Relaxed structures from a DFT study of the reaction GeH4(g) → GeH3* + H* (dissociative adsorption) at two bonded surface atoms (bare Ge and bare Ge) on otherwise H-covered Ge(110)

They can include metastable forms and reference structures, such as a clean host or a free molecule. Learned potentials proposed many of the starting structures, and made any amorphous part.

A slab (Ge61H26), relaxed in r2SCAN+rVV10 with the first 24 atoms held:
87
Lattice="12.0007 0 0 0 11.3144 0 0 0 25" pbc="T T F"
H 0 0.889 6
H 4 0.889 6
H 8.001 0.889 6
H 2 3.354 6
H 6 3.354 6
H 10.001 3.354 6
H 0 6.546 6
H 4 6.546 6
H 8.001 6.546 6
H 2 9.011 6
H 6 9.011 6
H 10.001 9.011 6
Ge 0 0 7.257
Ge 4 0 7.257
Ge 8.001 0 7.257
Ge 2 4.243 7.257
Ge 6 4.243 7.257
Ge 10.001 4.243 7.257
Ge 0 5.657 7.257
Ge 4 5.657 7.257
Ge 8.001 5.657 7.257
Ge 2 9.9 7.257
Ge 6 9.9 7.257
Ge 10.001 9.9 7.257
Ge 4.006 1.414 9.236
Ge 7.994 1.412 9.24
Ge 11.998 1.414 9.236
Ge 2 2.818 9.227
Ge 6 2.833 9.238
Ge 9.997 2.826 9.237
Ge 0.001 7.079 9.231
Ge 4.002 7.072 9.243
Ge 8.002 7.074 9.236
Ge 2.004 8.486 9.237
Ge 6.001 8.484 9.236
Ge 10 8.489 9.238
Ge 0.009 0.002 11.23
Ge 7.99 0.001 11.239
Ge 5.997 4.247 11.23
Ge 9.998 4.25 11.222
Ge 2.01 4.261 11.199
Ge -0.001 5.665 11.222
Ge 7.997 5.664 11.23
Ge 2.009 9.9 11.23
Ge 5.995 9.877 11.242
Ge 9.999 9.91 11.228
Ge 4.01 11.311 11.224
Ge 4.006 5.676 11.255
Ge 4.036 1.418 13.21
Ge 7.989 1.43 13.226
Ge 11.997 1.428 13.221
Ge 2.024 2.812 13.189
Ge 9.999 2.834 13.211
Ge 6.005 2.871 13.245
Ge 7.995 7.063 13.234
Ge 11.999 7.108 13.197
Ge 5.973 8.448 13.238
Ge 2.021 8.488 13.224
Ge 9.979 8.495 13.216
Ge 3.967 6.996 13.326
Ge 2.201 4.562 14.885
Ge 5.918 4.328 15.203
Ge 10.015 4.261 15.18
Ge 0.024 5.642 15.156
Ge 7.994 5.622 15.2
Ge 2.002 9.928 15.194
Ge 6.003 9.905 15.192
Ge 9.993 9.923 15.188
Ge 4.011 11.302 15.183
Ge 7.993 11.306 15.191
Ge 11.997 11.304 15.185
Ge 4.073 5.956 15.643
H 2.036 3.075 16.33
H 4.03 0.893 16.432
H 11.972 0.889 16.441
H 6.033 3.374 16.418
H 10.053 3.365 16.434
H 0.081 6.534 16.413
H 8.039 6.541 16.438
H 10.007 9.032 16.445
H 7.988 0.875 16.453
H 1.998 9.044 16.455
H 6 9.037 16.464
Ge 1.819 2.985 17.876
H 0.398 3.448 18.147
H 2.03 1.532 18.267
H 2.845 3.908 18.51
